Relaxed crystal structures

CuPtAsS2 (Cmc21), relaxed in PBE:
{"group": "Cmc2_1", "cell": {"a": 3.813, "b": 15.897, "c": 5.915}, "sites": [["Cu", "4a", 0, 0.0519, 0], ["Pt", "4a", 0, 0.3242, -0.0113], ["As", "4a", 0, 0.2667, 0.5984], ["S", "4a", 0, 0.0825, 0.3758], ["S", "4a", 0, 0.3833, 0.3669]]}

NiAsS (Pca21), relaxed in PBE:
{"group": "Pca2_1", "cell": {"a": 5.707, "b": 5.706, "c": 5.696}, "sites": [["Ni", "4a", 0.9931, 0.2608, 0], ["As", "4a", 0.6203, 0.8709, 0.6183], ["S", "4a", 0.3845, 0.6324, 0.3826]]}

LiPtAsS2 (Cmc21), relaxed in PBE:
{"group": "Cmc2_1", "cell": {"a": 3.831, "b": 16.445, "c": 5.936}, "sites": [["Li", "4a", 0, 0.0506, 0], ["Pt", "4a", 0, 0.3204, -0.0087], ["As", "4a", 0, 0.2671, 0.6008], ["S", "4a", 0, 0.091, 0.3887], ["S", "4a", 0, 0.3757, 0.3663]]}

DyAsS (Pnma), relaxed in PBE:
{"group": "Pnma", "cell": {"a": 17.002, "b": 3.825, "c": 3.852}, "sites": [["Dy", "4c", 0.1459, 0.25, 0.737], ["As", "4c", 0.0012, 0.25, 0.2202], ["S", "4c", 0.313, 0.25, 0.7389]]}

MnAsS (Pmn21), relaxed in PBE:
{"group": "Pmn2_1", "cell": {"a": 2.95, "b": 5.081, "c": 5.798}, "sites": [["Mn", "2a", 0, 0.7258, 0], ["As", "2a", 0, 0.9318, 0.3608], ["S", "2a", 0, 0.5669, 0.6362]]}

Zr4Ga2As3S3 (Cmm2), relaxed in PBE:
{"group": "Cmm2", "cell": {"a": 7.33, "b": 7.318, "c": 8.183}, "sites": [["Zr", "2a", 0, 0, 0.272], ["Zr", "2b", 0, 0.5, 0.2792], ["Zr", "4c", 0.25, 0.25, 0.722], ["Ga", "4e", 0, 0.2507, -0.0008], ["As", "4d", 0.251, 0, -0.0002], ["As", "2a", 0, 0, 0.6138], ["S", "2b", 0, 0.5, 0.6227], ["S", "4c", 0.25, 0.25, 0.3778]]}

GaZr2AsS2 (P-4m2), relaxed in PBE:
{"group": "P-4m2", "cell": {"a": 3.655, "c": 8.066}, "sites": [["Ga", "1a", 0, 0, 0], ["Zr", "2g", 0, 0.5, 0.2775], ["As", "1b", 0.5, 0.5, 0], ["S", "2g", 0, 0.5, 0.6216]]}

CuPdAsS2 (Cmc21), relaxed in PBE:
{"group": "Cmc2_1", "cell": {"a": 3.821, "b": 15.843, "c": 5.962}, "sites": [["Cu", "4a", 0, 0.0522, 0], ["Pd", "4a", 0, 0.3259, -0.0131], ["As", "4a", 0, 0.2666, 0.5977], ["S", "4a", 0, 0.0811, 0.3715], ["S", "4a", 0, 0.3826, 0.3679]]}

CoAsS (Pca21), relaxed in PBE:
{"group": "Pca2_1", "cell": {"a": 5.582, "b": 5.587, "c": 5.576}, "sites": [["Co", "4a", 0.9932, 0.261, 0], ["As", "4a", 0.6212, 0.8706, 0.6185], ["S", "4a", 0.3815, 0.6294, 0.379]]}
